Relaxed structures: P63/mmc Ru(0001) on I4/mmm Pa(110)

4 cells of Ru(0001) on 3 of Pa(110), with [2-1-10] along [1-13]; the film is strained by +2.5% and +2.0% in the plane and −0.9% along its normal. The learned potential PET-MAD placed the film on the substrate, for up to three pairs of terminations. DFT then relaxed up to 6 Å on each side of the interface, with the rest of the substrate held and the rest of the film rigid, and the same atoms of each slab alone.

The interface (Pa15Ru24), relaxed in r2SCAN+rVV10:
39
Lattice="4.7705 2.7655 0 -4.7705 2.7655 0 0 0 38.4" pbc="T T F"
Pa -1.589 2.764 7.32
Pa 1.591 2.764 7.32
Pa 0.001 5.53 7.32
Pa -3.179 2.76 10.083
Pa 0.001 2.76 10.083
Pa 3.181 2.76 10.083
Pa 0 0 12.845
Pa -1.59 2.765 12.845
Pa 1.59 2.765 12.845
Pa 3.17 2.446 15.637
Pa -3.194 2.456 15.631
Pa -0.004 2.453 15.625
Pa 1.606 2.412 18.306
Pa -1.587 2.456 18.319
Pa -0.037 5.184 18.301
Ru -1.614 1.415 20.576
Ru -3.899 2.904 20.552
Ru 0.697 2.92 20.552
Ru -1.601 4.286 20.679
Ru 1.561 1.514 22.763
Ru -0.798 2.856 22.758
Ru 4.006 2.905 22.764
Ru 1.589 4.257 22.762
Ru -1.594 1.499 24.832
Ru -3.973 2.88 24.831
Ru 0.791 2.886 24.829
Ru -1.594 4.267 24.819
Ru 1.598 1.5 26.929
Ru -0.788 2.883 26.929
Ru 3.983 2.883 26.929
Ru 1.598 4.266 26.929
Ru -1.582 1.501 29.059
Ru -3.968 2.884 29.059
Ru 0.803 2.884 29.059
Ru -1.582 4.266 29.059
Ru 1.597 1.502 31.087
Ru -0.788 2.884 31.087
Ru 3.982 2.884 31.087
Ru 1.597 4.267 31.087

The strained slab of P63/mmc Ru(0001) alone (Ru24), relaxed in r2SCAN+rVV10:
24
Lattice="4.7705 2.7655 0 -4.7705 2.7655 0 0 0 24" pbc="T T F"
Ru -1.561 1.29 6.827
Ru -3.946 2.672 6.827
Ru 0.825 2.672 6.827
Ru -1.561 4.055 6.827
Ru 1.625 1.289 8.831
Ru -0.761 2.672 8.831
Ru 4.01 2.672 8.831
Ru 1.625 4.055 8.831
Ru -1.564 1.289 10.94
Ru -3.949 2.672 10.94
Ru 0.821 2.672 10.94
Ru -1.564 4.055 10.94
Ru 1.624 1.29 13.045
Ru -0.761 2.672 13.045
Ru 4.009 2.672 13.045
Ru 1.624 4.055 13.045
Ru -1.556 1.29 15.174
Ru -3.942 2.673 15.174
Ru 0.829 2.673 15.174
Ru -1.556 4.056 15.174
Ru 1.623 1.291 17.202
Ru -0.762 2.674 17.202
Ru 4.008 2.674 17.202
Ru 1.623 4.056 17.202
